Relaxed point defects in LiGeS2 (P-1)

Each is one defect in a periodic cell, named by the atoms that it adds and removes. Nearby atoms may have rearranged, and its site needn't be the most stable one. Unless it was free, the lattice is the bulk crystal's, which may come from another functional.

Ge in place of one S atom (Ge19Li18S35, charge +6), loosely relaxed in r2SCAN:
72
Lattice="0.7821 5.6745 9.7198 9.9282 -7.8347 -0.0368 10.0024 7.8282 -0.1209" pbc="T T T"
Li 13.226 -0.232 0.147
S 6.014 1.887 0.612
S 12.313 2.277 0.648
Ge 16.914 1.707 0.741
S 9.006 -5.513 0.803
S 11.088 -1.807 0.773
Li 6.528 -0.795 0.769
Ge 3.686 1.807 0.797
S 4.306 -1.953 1.09
S 7.408 5.561 1.076
Ge 10.374 1.693 1.304
Li 8.127 -3.351 1.514
Ge 16.428 -0.386 1.838
Li 11.569 4.668 1.754
Ge 3.149 -0.241 2.006
Li 4.966 4.834 1.987
S 12.774 -4.467 2.116
Ge 9.859 -0.535 2.103
S 11.044 7.155 2.112
S 15.842 3.054 2.23
S 14.31 -0.607 2.303
S 9.163 3.149 2.448
S 7.927 -1.184 2.748
Li 9.739 9.076 2.811
Li 13.44 1.874 2.976
Li 6.762 1.924 3.457
S 11.113 0.252 3.816
S 7.65 7.883 3.782
S 4.093 0.331 3.975
Ge 16.377 1.918 4.119
Ge 2.997 2.283 4.141
S 12.731 4.43 4.092
S 6.133 4.229 4.167
Ge 9.727 2.005 4.387
Li 11.566 6.593 4.45
S 9.869 -4.059 4.572
Li 15.088 -0.938 4.574
S 10.924 9.763 4.964
Li 8.686 -0.929 5.115
S 14.552 1.545 5.232
Ge 11.093 3.734 5.313
Ge 17.863 3.281 5.433
Ge 4.453 3.722 5.414
S 8.012 1.39 5.544
S 9.444 5.304 5.595
S 16.744 5.213 5.676
S 13.159 -2.223 5.784
Li 14.236 3.955 6.188
Li 7.514 3.728 6.459
Li 11.064 -3.393 6.734
S 12.013 7.347 6.734
S 6.423 6.504 6.89
S 9.784 -1.446 7.331
S 5.125 2.65 7.312
S 11.795 2.918 7.291
Li 15.198 1.387 7.496
Ge 10.364 6.221 7.462
S 8.341 10.026 7.494
Ge 17.74 5.796 7.657
Ge 4.354 6.083 7.705
Li 9.031 0.949 7.976
Li 12.778 9.057 8.166
Ge 7.903 7.447 8.298
S 16.596 7.553 8.492
S 13.324 0.051 8.559
S 15.006 3.421 8.707
Ge 10.51 4.068 8.708
S 11.941 11.265 8.74
Ge 17.15 3.72 8.772
Ge 4.044 3.947 8.807
S 8.461 3.364 8.893
Li 10.821 -2.024 9.615

Ge in place of one S atom (Ge19Li18S35, charge -2), loosely relaxed in r2SCAN:
72
Lattice="0.7821 5.6745 9.7198 9.9282 -7.8347 -0.0368 10.0024 7.8282 -0.1209" pbc="T T T"
Li 13.064 -0.043 -0.053
Li 9.763 7.579 -0.047
Li 6.55 -0.295 0.117
S 8.967 -5.504 0.781
Ge 16.854 1.848 0.783
Ge 10.066 2.084 0.772
S 12.264 2.423 0.789
S 4.218 -1.949 0.946
S 10.904 -1.789 0.872
Ge 3.505 1.879 0.893
S 5.625 2.329 0.892
S 7.668 5.868 0.875
Li 5.202 4.714 1.66
Li 8.416 -3.103 1.783
Ge 16.464 -0.275 1.806
Ge 3.091 -0.252 1.932
Ge 9.797 -0.08 1.87
Li 11.762 4.631 1.887
S 14.368 -0.729 2.193
S 12.236 -4.723 2.329
S 15.707 3.098 2.254
S 11.033 7.106 2.259
S 7.733 -0.627 2.392
S 9.08 3.166 2.541
Li 13.359 1.649 3.007
Li 19.835 1.814 3.051
Li 6.808 1.755 3.17
S 17.569 0.195 3.745
S 4.231 0.217 3.846
S 10.978 0.196 3.806
S 9.333 -3.607 4.108
S 12.875 4.32 4.145
S 6.133 4.247 4.171
Ge 2.942 2.049 4.289
Ge 16.338 2.097 4.262
Ge 9.769 2.02 4.371
Li 15.323 -1.027 4.69
Li 8.654 -1.158 4.763
Li 12.084 6.74 4.796
S 14.566 1.349 5.316
Ge 4.398 3.678 5.318
Ge 11.182 3.691 5.352
S 11.277 9.287 5.4
Ge 17.757 3.705 5.491
S 8.043 1.448 5.558
S 9.772 5.438 5.642
S 16.358 5.629 5.631
S 13.05 -2.312 5.707
Li 10.637 -3.888 6.392
Li 7.485 3.888 6.51
Li 14.11 4.133 6.478
S 12.908 6.435 7.25
S 9.663 -1.57 7.289
S 4.964 2.608 7.279
S 11.793 2.786 7.321
S 6.348 6.293 7.314
Ge 17.544 5.845 7.545
Li 15.668 0.99 7.604
Ge 10.699 6.295 7.583
Ge 4.235 6.002 7.675
S 8.519 9.536 7.694
Li 12.703 8.834 7.833
Li 8.982 0.924 7.92
Ge 17.329 3.562 8.458
S 16.55 7.678 8.543
S 13.182 -0.04 8.575
S 15.181 3.204 8.677
Ge 3.794 3.892 8.74
Ge 10.502 4.098 8.652
S 11.731 11.094 8.702
S 8.466 3.291 8.846
Ge 8.936 7.567 8.879

Ge in place of one S atom (Ge19Li18S35, charge +3, atomic moments summing to 0.6 μB), loosely relaxed in r2SCAN:
72
Lattice="0.7821 5.6745 9.7198 9.9282 -7.8347 -0.0368 10.0024 7.8282 -0.1209" pbc="T T T"
Li 13.169 -0.086 -0.098
Li 9.863 6.899 0.148
Ge 9.076 -5.439 0.295
S 12.351 2.363 0.67
Ge 10.257 1.835 0.789
Ge 16.633 1.912 0.827
S 5.558 2.523 0.818
S 11.231 -1.887 0.898
Ge 3.503 1.812 0.894
S 4.165 -2.123 1.006
S 7.624 5.917 0.955
Li 14.798 -3.07 1.672
Ge 9.916 -0.293 1.817
Li 11.786 4.622 1.755
Ge 3.151 -0.338 1.919
S 7.755 -0.604 2.001
Ge 16.472 -0.247 1.974
Li 7.813 -3.002 2.169
S 9.075 3.132 2.207
S 11.05 7.116 2.277
S 14.385 -0.612 2.356
S 2.288 2.989 2.395
S 15.738 3.231 2.391
Li 6.596 1.838 3.025
Li 13.293 1.804 3.122
Li 10.142 9.362 3.317
S 4.315 0.147 3.819
S 10.877 0.175 3.814
S 17.666 0.333 3.804
S 6.04 4.349 4.05
S 9.412 -3.601 4.061
Ge 9.628 2.054 4.119
S 12.77 4.264 4.105
Ge 3.034 1.967 4.3
Ge 16.33 2.119 4.332
Li 8.41 -0.867 4.45
Li 12.15 6.701 4.781
Li 15.284 -1.02 4.858
Ge 11.035 3.649 5.228
S 7.891 1.503 5.317
Ge 4.403 3.685 5.311
Ge 17.802 3.771 5.312
S 14.6 1.454 5.43
S 11.384 9.149 5.439
S 16.675 5.733 5.706
S 13.009 -2.359 5.772
S 9.622 5.35 5.772
Li 7.252 4.118 6.201
Li 0.983 3.657 6.463
Li 13.92 3.795 6.473
Li 9.405 1.164 7.149
S 11.658 2.475 7.124
S 5.134 2.646 7.219
S 18.472 2.772 7.233
S 12.84 6.127 7.291
S 6.339 6.353 7.286
Ge 10.725 5.811 7.675
Ge 4.233 5.938 7.723
Li 12.535 8.646 7.749
Li 15.56 0.98 7.838
Ge 17.454 6.131 7.775
S 9.645 -1.123 8.048
S 13.146 -0.098 8.601
S 9.748 7.589 8.622
S 11.84 10.919 8.645
Ge 3.9 3.783 8.742
Ge 17.18 3.925 8.679
S 16.106 7.634 8.721
S 15.102 3.344 8.778
Ge 10.689 3.631 8.809
S 8.918 2.327 9.311
Li 7.575 6.378 9.54

Ge in place of one S atom (Ge19Li18S35, charge -1, atomic moments summing to 0.6 μB), loosely relaxed in r2SCAN:
72
Lattice="0.7821 5.6745 9.7198 9.9282 -7.8347 -0.0368 10.0024 7.8282 -0.1209" pbc="T T T"
Li 12.999 -0.043 -0.024
Li 9.851 7.564 -0.034
Li 6.487 -0.33 0.116
Ge 10.058 2.133 0.735
S 8.946 -5.524 0.774
S 10.895 -1.743 0.842
Ge 16.85 1.776 0.785
S 12.264 2.419 0.783
Ge 3.535 1.874 0.896
S 5.65 2.341 0.856
S 7.624 5.792 0.947
S 4.247 -1.958 0.973
Li 8.438 -3.067 1.67
Ge 9.768 -0.04 1.828
Li 5.096 4.659 1.8
Ge 3.122 -0.252 1.944
Ge 16.432 -0.324 1.858
Li 11.765 4.626 1.903
S 15.666 3.026 2.245
S 12.282 -4.711 2.333
S 14.348 -0.746 2.284
S 11.053 7.122 2.263
S 7.72 -0.62 2.37
S 9.074 3.189 2.525
Li 13.29 1.659 3.042
Li 19.927 1.76 2.988
Li 6.794 1.762 3.153
S 10.972 0.22 3.759
S 7.653 7.995 3.798
S 4.248 0.213 3.864
S 9.417 -3.588 4.058
S 12.874 4.302 4.146
Ge 16.306 2.016 4.216
S 6.14 4.224 4.198
Ge 2.96 2.046 4.3
Ge 9.755 2.029 4.35
Li 8.699 -1.099 4.745
Li 15.33 -1.075 4.752
Li 12.097 6.734 4.778
Ge 17.789 3.638 5.257
Ge 11.159 3.701 5.336
S 14.586 1.366 5.371
Ge 4.411 3.655 5.355
S 11.279 9.296 5.398
S 8.05 1.414 5.552
S 9.757 5.453 5.615
S 16.43 5.497 5.644
S 13.056 -2.338 5.742
Li 7.484 3.885 6.509
Li 0.825 3.953 6.474
Li 14.021 4.132 6.534
S 12.895 6.425 7.244
S 9.7 -1.627 7.303
S 4.982 2.584 7.309
S 11.757 2.799 7.315
S 6.366 6.296 7.333
S 8.409 9.947 7.424
Ge 10.682 6.326 7.545
Ge 17.601 5.794 7.552
Li 15.631 1.012 7.67
Ge 4.253 5.987 7.703
Li 12.723 8.827 7.832
Li 9.016 0.934 7.912
S 16.547 7.561 8.528
S 13.193 -0.048 8.586
Ge 17.216 3.651 8.644
Ge 10.475 4.13 8.632
Ge 8.994 7.801 8.729
S 11.754 11.083 8.732
S 15.088 3.25 8.777
S 8.455 3.289 8.845
Ge 3.822 3.874 8.769

S in place of one Li atom (Ge18Li17S37, charge +1), relaxed in r2SCAN:
72
Lattice="0.7821 5.6745 9.7198 9.9282 -7.8347 -0.0368 10.0024 7.8282 -0.1209" pbc="T T T"
Li 13.119 -0.212 -0.071
Li 9.811 7.554 0.107
Ge 16.768 1.719 0.726
S 12.23 2.343 0.701
S 8.888 -5.703 0.757
S 11.171 -1.837 0.788
Ge 10.128 1.86 0.846
S 7.596 5.765 0.824
Ge 3.601 1.818 0.922
S 5.727 2.283 0.875
S 4.2 -2.033 1.086
Li 11.826 4.667 1.734
Ge 16.36 -0.397 1.776
Li 4.956 4.575 1.847
Ge 10.055 -0.288 1.926
Ge 3.131 -0.275 2.011
S 15.445 2.86 2.171
S 8.314 -3.051 2.289
S 14.288 -0.836 2.257
S 8.976 3.07 2.349
S 2.483 3.163 2.35
S 11.053 7.128 2.359
S 8.034 -1.035 2.647
Li 13.271 1.576 2.957
Li 9.911 9.307 2.975
Li 6.558 2.044 3.266
S 17.493 0.116 3.695
S 11.098 0.291 3.844
S 9.371 -3.795 3.915
S 4.225 0.241 3.942
Ge 16.17 1.933 4.1
S 12.805 4.29 4.102
S 6.117 4.287 4.213
Ge 2.959 2.103 4.317
Ge 9.685 2.064 4.267
Li 15.243 -1.084 4.722
Li 12.102 6.712 4.738
Li 8.905 -0.868 5.044
Ge 17.606 3.567 5.167
Ge 11.087 3.725 5.28
S 7.98 1.403 5.43
S 14.505 1.383 5.358
Ge 4.405 3.686 5.405
S 11.203 9.486 5.382
S 16.501 5.491 5.558
S 9.758 5.53 5.707
S 13.028 -2.339 5.821
Li 14.006 3.927 6.403
Li 7.42 4.049 6.546
Li 0.833 3.913 6.848
S 18.339 2.574 7.062
S 9.728 -1.582 7.225
S 11.678 2.639 7.205
S 6.344 6.408 7.182
S 12.985 6.47 7.167
S 5.026 2.627 7.336
Ge 17.617 5.931 7.507
Ge 10.913 6.025 7.602
Li 15.516 1.01 7.655
Ge 4.276 6.004 7.733
Li 12.478 8.887 7.765
Li 8.99 1.015 8.014
S 16.562 7.695 8.429
S 13.229 -0.043 8.641
Ge 17.161 3.823 8.564
S 9.717 7.651 8.649
S 15.072 3.28 8.671
Ge 10.562 3.925 8.691
Ge 3.898 3.89 8.838
S 8.458 3.467 8.895
S 11.813 11.112 8.87
Li 7.589 6.044 9.265

S in place of one Li atom (Ge18Li17S37, charge +3), relaxed in r2SCAN:
72
Lattice="0.7821 5.6745 9.7198 9.9282 -7.8347 -0.0368 10.0024 7.8282 -0.1209" pbc="T T T"
Li 6.641 -0.005 -0.052
Li 13.167 -0.521 0.292
S 12.334 2.184 0.599
S 8.894 -5.442 0.816
Ge 16.796 1.799 0.779
S 10.951 -1.938 0.907
Ge 3.443 1.709 0.946
Ge 10.205 1.812 0.855
S 5.547 2.175 0.908
S 4.207 -2.141 0.98
S 7.543 5.729 0.964
Li 11.768 4.518 1.555
Li 5.161 4.616 1.712
Li 8.426 -3.189 1.918
Ge 3.073 -0.468 1.94
Ge 9.793 -0.283 1.945
Ge 16.435 -0.338 1.856
S 15.63 3.037 2.259
S 9.202 3.179 2.349
S 14.372 -0.824 2.387
S 7.738 -0.743 2.411
S 2.185 2.922 2.36
S 11.042 6.823 2.521
Li 13.403 1.389 2.909
Li 19.7 1.72 2.981
Li 6.85 1.876 3.157
S 11.031 0.212 3.799
S 17.538 0.183 3.777
S 4.019 -0.027 4.015
S 9.519 -3.705 4.242
Ge 16.256 2.031 4.199
Ge 9.797 2.061 4.247
S 5.98 4.119 4.165
S 12.979 4.555 4.221
Ge 2.811 1.978 4.304
S 12.034 6.748 4.747
Li 8.666 -1.029 4.82
Li 5.396 6.697 4.793
S 14.472 1.533 5.335
Ge 17.736 3.625 5.257
Ge 11.254 3.69 5.308
S 11.09 8.94 5.27
S 8.083 1.548 5.448
Ge 4.267 3.606 5.367
S 10.045 5.693 5.598
S 16.454 5.474 5.674
S 12.96 -2.381 5.776
Li 7.213 3.792 6.456
Li 14.295 3.938 6.473
Li 10.588 -3.558 6.666
S 13.028 6.674 6.97
S 9.617 -1.346 7.189
S 18.362 2.617 7.196
S 6.325 6.407 7.201
S 4.864 2.489 7.264
S 11.879 2.748 7.254
Ge 17.556 5.995 7.596
Li 15.57 1.02 7.659
Ge 4.269 5.95 7.668
Ge 10.992 6.136 7.671
Li 8.902 1.05 7.9
Li 12.298 8.977 7.936
S 16.521 7.763 8.525
S 9.859 7.807 8.633
S 13.042 -0.229 8.671
S 8.518 3.492 8.703
Ge 17.195 3.859 8.673
Ge 10.621 3.961 8.669
S 15.095 3.274 8.759
Ge 3.859 3.855 8.758
S 11.733 11.31 8.891
Li 10.824 -1.643 9.282

S in place of one Li atom (Ge18Li17S37, charge -1), relaxed in r2SCAN:
72
Lattice="0.7821 5.6745 9.7198 9.9282 -7.8347 -0.0368 10.0024 7.8282 -0.1209" pbc="T T T"
Li 6.434 -0.078 0.013
S 8.761 -5.252 0.731
Ge 16.756 1.834 0.822
S 5.652 2.39 0.826
S 4.407 -1.881 0.921
Ge 10.243 1.789 0.886
Ge 3.544 1.856 0.899
S 12.365 2.185 0.898
S 10.745 -2.094 1
S 7.573 5.767 0.975
Li 11.784 4.591 1.736
Li 5.226 4.747 1.673
Li 8.33 -3.133 1.93
Ge 9.741 -0.308 1.934
Ge 16.466 -0.31 1.883
Ge 3.198 -0.279 1.962
S 14.382 -0.702 2.346
S 15.554 3.014 2.339
S 9.067 3.056 2.348
S 7.637 -0.668 2.352
S 2.316 3.046 2.388
S 11.191 7.014 2.386
Li 10.084 9.356 2.703
Li 6.64 1.743 3.103
Li 13.306 1.609 3.168
S 4.391 0.282 3.84
S 7.702 8.045 3.804
S 10.867 0.14 3.864
S 6.195 4.295 4.118
S 9.39 -3.526 4.25
Ge 16.269 1.984 4.239
S 12.789 4.139 4.155
Ge 9.603 1.991 4.307
Ge 3.039 2.058 4.317
Li 8.537 -1.117 4.68
Li 12.111 6.693 4.732
Li 5.402 6.743 4.841
Ge 17.677 3.65 5.249
Ge 11.051 3.635 5.332
Ge 4.472 3.739 5.305
S 11.382 9.213 5.412
S 7.867 1.435 5.467
S 14.616 1.365 5.486
S 13.124 -2.268 5.684
S 16.273 5.42 5.658
S 9.828 5.522 5.755
Li 14.075 3.905 6.514
Li 7.363 4.098 6.501
Li 10.722 11.326 6.638
S 9.408 -0.998 7.082
S 18.224 2.52 7.167
S 5.106 2.69 7.233
S 13.075 6.313 7.21
S 11.628 2.602 7.288
S 6.333 6.327 7.351
Ge 17.384 6.1 7.531
Li 12.576 8.742 7.649
Ge 4.199 6.001 7.705
Ge 10.977 5.996 7.665
Li 15.675 1.024 7.861
S 10.416 -2.455 8.137
Li 8.93 1.221 8.052
S 13.252 0.025 8.593
Ge 17.31 3.943 8.65
S 9.968 7.76 8.625
Ge 10.486 3.904 8.739
S 16.17 7.604 8.707
S 15.172 3.448 8.796
S 8.361 3.487 8.759
Ge 3.875 3.84 8.767
S 11.975 10.727 8.938
Li 14.288 5.781 9.611

S in place of one Li atom (Ge18Li17S37, charge -3), loosely relaxed in r2SCAN:
72
Lattice="0.7821 5.6745 9.7198 9.9282 -7.8347 -0.0368 10.0024 7.8282 -0.1209" pbc="T T T"
Li 12.938 -0.656 -0.049
S 8.902 -5.311 0.675
S 10.806 -1.973 0.701
Ge 16.863 1.778 0.732
S 5.796 2.35 0.704
S 12.195 2.524 0.741
Ge 10.146 1.811 0.861
Ge 3.658 1.979 0.911
S 7.463 5.686 0.918
S 4.173 -1.92 1.145
Li 8.253 -2.979 1.289
Li 11.745 4.937 1.731
Ge 16.394 -0.357 1.777
Ge 9.823 -0.336 1.874
Li 4.957 4.555 1.906
S 12.625 -4.298 2.05
Ge 3.188 -0.077 2.082
S 14.284 -0.669 2.184
S 15.698 3.01 2.232
S 11.035 7.558 2.154
S 7.757 -0.812 2.354
S 8.925 2.94 2.397
Li 10.439 -5.625 2.644
Li 13.283 1.806 3.013
Li 6.455 1.761 3.166
S 7.598 7.882 3.715
S 10.956 0.033 3.809
S 4.262 0.315 4.011
S 12.729 4.117 4.035
Ge 16.339 1.925 4.156
S 6.013 4.133 4.2
S 9.661 -3.803 4.334
Ge 9.622 1.839 4.265
Ge 2.481 1.864 4.492
Li 8.717 -1.166 4.78
Li 5.377 6.622 4.772
Ge 11.017 3.516 5.199
Ge 17.839 3.496 5.237
Ge 4.2 3.505 5.297
S 14.631 1.383 5.358
S 7.922 1.257 5.474
S 9.496 5.093 5.535
S 16.559 5.37 5.594
S 10.636 7.893 5.696
S 13.073 -2.304 5.801
Li 7.342 3.88 6.417
Li 13.87 3.854 6.398
S 11.712 9.362 6.681
Li 0.873 4.04 6.768
S 11.546 2.54 7.198
Ge 10.848 6.223 7.237
S 6.439 6.402 7.154
S 9.681 -1.52 7.287
S 8.339 10.281 7.257
S 5.003 2.621 7.388
S 13.057 6.029 7.473
Ge 17.595 5.885 7.555
Li 15.803 0.964 7.708
Ge 4.366 5.997 7.673
Li 9.019 1.104 7.794
Li 13.492 8.336 7.985
Ge 10.407 4.084 8.445
S 16.554 7.676 8.471
S 13.207 -0.128 8.601
S 15.033 3.181 8.645
Ge 17.109 3.769 8.623
S 8.324 3.406 8.74
S 9.608 7.485 8.801
Ge 3.931 3.963 8.854
S 11.807 11.515 8.95
Li 7.639 5.904 9.469
Li 11.121 -1.762 9.569

S in place of one Li atom (Ge18Li17S37, charge +2, atomic moments summing to 0.7 μB), loosely relaxed in r2SCAN:
72
Lattice="0.7821 5.6745 9.7198 9.9282 -7.8347 -0.0368 10.0024 7.8282 -0.1209" pbc="T T T"
Li 13.122 -0.217 -0.101
Li 9.853 7.526 0.072
S 8.924 -5.637 0.736
Ge 16.808 1.74 0.727
S 12.219 2.319 0.713
S 11.176 -1.853 0.787
Ge 10.111 1.863 0.845
S 7.615 5.778 0.836
Ge 3.592 1.82 0.912
S 5.714 2.304 0.86
S 4.208 -2.037 1.079
Li 11.818 4.687 1.723
Ge 16.404 -0.378 1.789
Li 4.941 4.576 1.849
Ge 10.084 -0.301 1.935
Ge 3.137 -0.277 2
S 14.317 -0.763 2.246
S 15.534 2.921 2.208
S 8.256 -3.054 2.271
S 8.955 3.053 2.345
S 2.468 3.162 2.338
S 11.052 7.119 2.333
S 8.04 -1.048 2.667
Li 13.255 1.627 2.996
Li 9.935 9.275 2.959
Li 6.527 2.036 3.254
S 7.594 7.943 3.755
S 9.3 -3.874 3.859
S 4.214 0.236 3.938
S 11.097 0.282 3.86
Ge 16.182 1.899 4.122
S 12.809 4.271 4.101
S 6.098 4.288 4.194
Ge 2.95 2.103 4.301
Ge 9.676 2.062 4.267
Li 15.25 -1.115 4.73
Li 12.087 6.725 4.731
Li 8.925 -0.861 5.072
Ge 17.573 3.569 5.217
Ge 11.083 3.722 5.28
S 7.97 1.402 5.428
S 14.509 1.385 5.371
Ge 4.393 3.681 5.396
S 11.181 9.497 5.358
S 16.505 5.508 5.568
S 9.761 5.531 5.702
S 13.016 -2.344 5.816
Li 13.986 3.95 6.429
Li 7.414 4.047 6.545
Li 0.872 3.924 6.833
S 18.359 2.592 7.08
S 11.669 2.63 7.205
S 6.331 6.405 7.177
S 12.989 6.462 7.16
S 9.726 -1.575 7.272
S 5.028 2.618 7.319
Ge 17.608 5.938 7.535
Ge 10.914 6.022 7.597
Li 15.509 0.979 7.699
Ge 4.263 5.996 7.728
Li 12.518 8.885 7.716
Li 8.98 1.048 7.978
S 16.558 7.706 8.454
S 13.207 -0.056 8.636
Ge 17.161 3.827 8.587
S 15.076 3.269 8.679
Ge 10.557 3.921 8.688
S 9.715 7.643 8.651
Ge 3.907 3.875 8.83
S 8.454 3.469 8.909
S 11.827 11.073 8.865
Li 7.563 6.064 9.262

S in place of one Li atom (Ge18Li17S37, charge -2, atomic moments summing to 0.6 μB), relaxed in r2SCAN:
72
Lattice="0.7821 5.6745 9.7198 9.9282 -7.8347 -0.0368 10.0024 7.8282 -0.1209" pbc="T T T"
Li 12.945 -0.614 -0.064
S 8.88 -5.333 0.675
S 10.841 -1.989 0.717
Ge 16.83 1.778 0.73
S 5.775 2.378 0.719
S 12.205 2.503 0.725
Ge 10.157 1.788 0.864
Ge 3.662 1.925 0.902
S 7.463 5.695 0.922
S 4.14 -1.965 1.134
Li 8.241 -2.992 1.297
Ge 16.375 -0.356 1.78
Li 11.709 4.834 1.755
Ge 9.843 -0.358 1.888
Li 4.972 4.579 1.9
Ge 3.184 -0.131 2.063
S 12.575 -4.437 2.183
S 14.27 -0.687 2.206
S 15.681 3.013 2.238
S 11.045 7.574 2.229
S 7.768 -0.811 2.353
S 8.946 2.938 2.392
Li 10.298 -5.668 2.679
Li 13.286 1.797 3.004
Li 6.56 1.756 3.145
S 7.596 7.895 3.707
S 10.958 0.033 3.826
S 4.345 0.308 3.948
S 12.724 4.117 4.034
Ge 16.336 1.934 4.157
S 6.06 4.177 4.206
S 9.667 -3.82 4.317
Ge 9.628 1.844 4.273
Ge 2.794 1.967 4.391
Li 8.712 -1.158 4.777
Li 5.394 6.688 4.777
Ge 11.022 3.52 5.212
Ge 17.84 3.498 5.233
S 14.636 1.391 5.374
Ge 4.308 3.6 5.367
S 7.912 1.274 5.47
S 9.488 5.092 5.561
S 16.567 5.374 5.586
S 10.531 7.869 5.658
S 3.142 5.524 5.852
Li 13.877 3.848 6.394
S 11.715 9.383 6.365
Li 7.403 3.876 6.452
Li 0.811 4.069 6.75
S 11.559 2.541 7.204
Ge 10.839 6.229 7.243
S 6.413 6.391 7.193
S 9.675 -1.511 7.286
S 8.344 10.291 7.258
S 4.981 2.632 7.394
S 13.045 6.071 7.422
Ge 17.587 5.891 7.552
Li 15.82 0.989 7.683
Ge 4.343 6.006 7.709
Li 9.02 1.095 7.794
Li 13.42 8.375 7.96
Ge 10.428 4.079 8.462
S 16.532 7.676 8.465
S 13.176 -0.119 8.636
Ge 17.109 3.776 8.627
S 15.027 3.186 8.668
S 8.341 3.406 8.759
S 9.63 7.515 8.797
Ge 3.867 3.958 8.866
S 11.751 11.459 8.954
Li 7.667 5.905 9.489
Li 11.036 -1.781 9.59

S in place of one Ge atom (Ge17Li18S37, charge -2), relaxed in r2SCAN:
72
Lattice="0.7821 5.6745 9.7198 9.9282 -7.8347 -0.0368 10.0024 7.8282 -0.1209" pbc="T T T"
S 9.005 -5.61 0.527
S 12.338 2.338 0.728
Ge 16.921 1.823 0.825
S 5.672 2.461 0.833
Ge 10.27 1.719 0.898
Ge 3.605 1.84 0.898
S 4.132 -2.084 1.007
S 10.761 -2.144 0.982
S 7.571 5.949 0.952
Li 7.877 -3.009 1.612
Li 14.957 -2.969 1.684
Li 11.682 4.662 1.709
Ge 9.758 -0.38 1.946
Ge 3.137 -0.281 1.946
Ge 16.526 -0.203 2
S 7.6 -0.533 2.214
S 11.05 7.173 2.249
S 9.108 3.032 2.335
S 2.392 3.075 2.344
S 15.993 3.206 2.399
S 14.43 -0.509 2.488
Li 10.005 -5.992 2.851
Li 6.702 1.83 3.113
Li 13.722 1.951 3.127
S 9.322 -3.586 3.497
S 10.837 0.04 3.88
S 4.243 0.22 3.872
S 7.865 8.06 3.87
S 12.753 4.227 4.085
S 6.119 4.267 4.14
Ge 9.644 1.929 4.281
Ge 2.961 2.062 4.312
Ge 16.744 2.191 4.346
Li 8.189 -1.352 4.721
Li 11.991 6.763 4.735
Li 15.431 -0.925 4.845
S 18.364 3.565 5.05
Ge 11.089 3.564 5.3
Ge 4.401 3.719 5.332
S 11.26 9.265 5.365
S 7.906 1.443 5.465
S 14.963 1.73 5.501
S 15.996 5.998 5.743
S 13.127 -2.239 5.751
S 9.772 5.377 5.759
Li 14.341 4.185 6.377
Li 7.409 3.878 6.504
Li 10.129 11.141 6.842
S 9.472 -1.705 7.156
S 11.666 2.481 7.225
S 12.96 6.357 7.179
S 4.962 2.603 7.268
S 6.411 6.301 7.322
Ge 17.33 5.848 7.432
Ge 10.923 5.844 7.68
Ge 4.298 5.979 7.721
Li 12.387 8.783 7.715
S 8.114 9.954 7.746
Li 8.992 0.767 7.802
Li 15.849 1.083 7.866
S 13.248 -0.063 8.602
Ge 10.498 3.722 8.712
Ge 17.036 3.779 8.653
S 9.83 7.526 8.697
S 16.412 7.585 8.726
S 8.385 3.236 8.806
Ge 3.804 3.849 8.762
S 11.731 11.04 8.814
S 14.896 3.465 8.99
Li 20.364 5.44 9.47
Li 14.325 5.929 9.493
Li 7.635 6.05 9.569

S in place of one Ge atom (Ge17Li18S37, charge -4), loosely relaxed in r2SCAN:
72
Lattice="0.7821 5.6745 9.7198 9.9282 -7.8347 -0.0368 10.0024 7.8282 -0.1209" pbc="T T T"
Li 13.164 -0.329 0.225
S 8.888 -5.683 0.595
S 11.09 -1.975 0.724
Ge 16.751 1.786 0.797
S 12.311 2.263 0.764
Ge 3.629 1.852 0.914
S 5.746 2.285 0.903
S 7.599 5.868 0.878
S 4.106 -2.027 1.047
Ge 10.27 1.5 1.097
Li 7.749 -3.162 1.718
Li 11.685 4.635 1.657
Li 4.976 4.665 1.844
Ge 16.467 -0.277 1.972
Ge 3.058 -0.243 1.957
S 15.781 3.204 2.179
S 10.967 7.187 2.198
S 12.435 -4.63 2.282
Ge 9.999 -0.668 2.335
S 7.772 -0.675 2.352
S 14.378 -0.733 2.449
S 9.053 2.963 2.361
Li 19.671 1.569 2.913
Li 6.798 1.707 3.179
Li 13.548 1.969 3.16
S 9.015 -3.774 3.804
S 7.719 7.949 3.838
S 10.454 -2.286 3.939
S 4.137 0.241 3.913
S 11.332 0.602 3.973
S 12.702 4.419 4.022
S 6.138 4.109 4.145
Ge 2.891 2.127 4.306
Ge 9.703 2.058 4.348
Ge 16.701 2.463 4.646
Li 8.158 -1.647 4.762
Li 15.396 -0.675 4.826
Li 11.963 6.857 4.775
Ge 11.038 3.804 5.254
S 11.125 9.345 5.255
S 14.702 1.636 5.43
Ge 4.405 3.707 5.363
S 8.029 1.389 5.55
S 16.029 5.44 5.655
S 9.704 5.593 5.74
S 13.222 -2.197 5.78
Li 19.7 3.582 6.141
Li 14.146 3.923 6.461
Li 7.388 3.851 6.562
S 11.753 2.703 7.123
S 9.383 -1.862 7.196
S 12.903 6.47 7.175
S 5.031 2.647 7.302
S 6.486 6.294 7.337
S 8.035 10.023 7.323
Ge 17.234 5.712 7.452
Li 15.705 1.111 7.628
Ge 4.379 5.998 7.746
Ge 10.853 5.995 7.661
Li 8.843 0.635 7.897
Li 12.356 8.676 8.203
S 16.405 7.557 8.542
S 13.323 -0.024 8.597
Ge 17.038 3.65 8.638
Ge 10.563 3.849 8.66
S 11.762 11.053 8.741
Ge 3.818 3.881 8.776
S 8.476 3.268 8.859
S 9.79 7.542 8.887
S 14.936 3.186 9.014
Li 20.244 5.351 9.512
Li 7.738 5.929 9.631
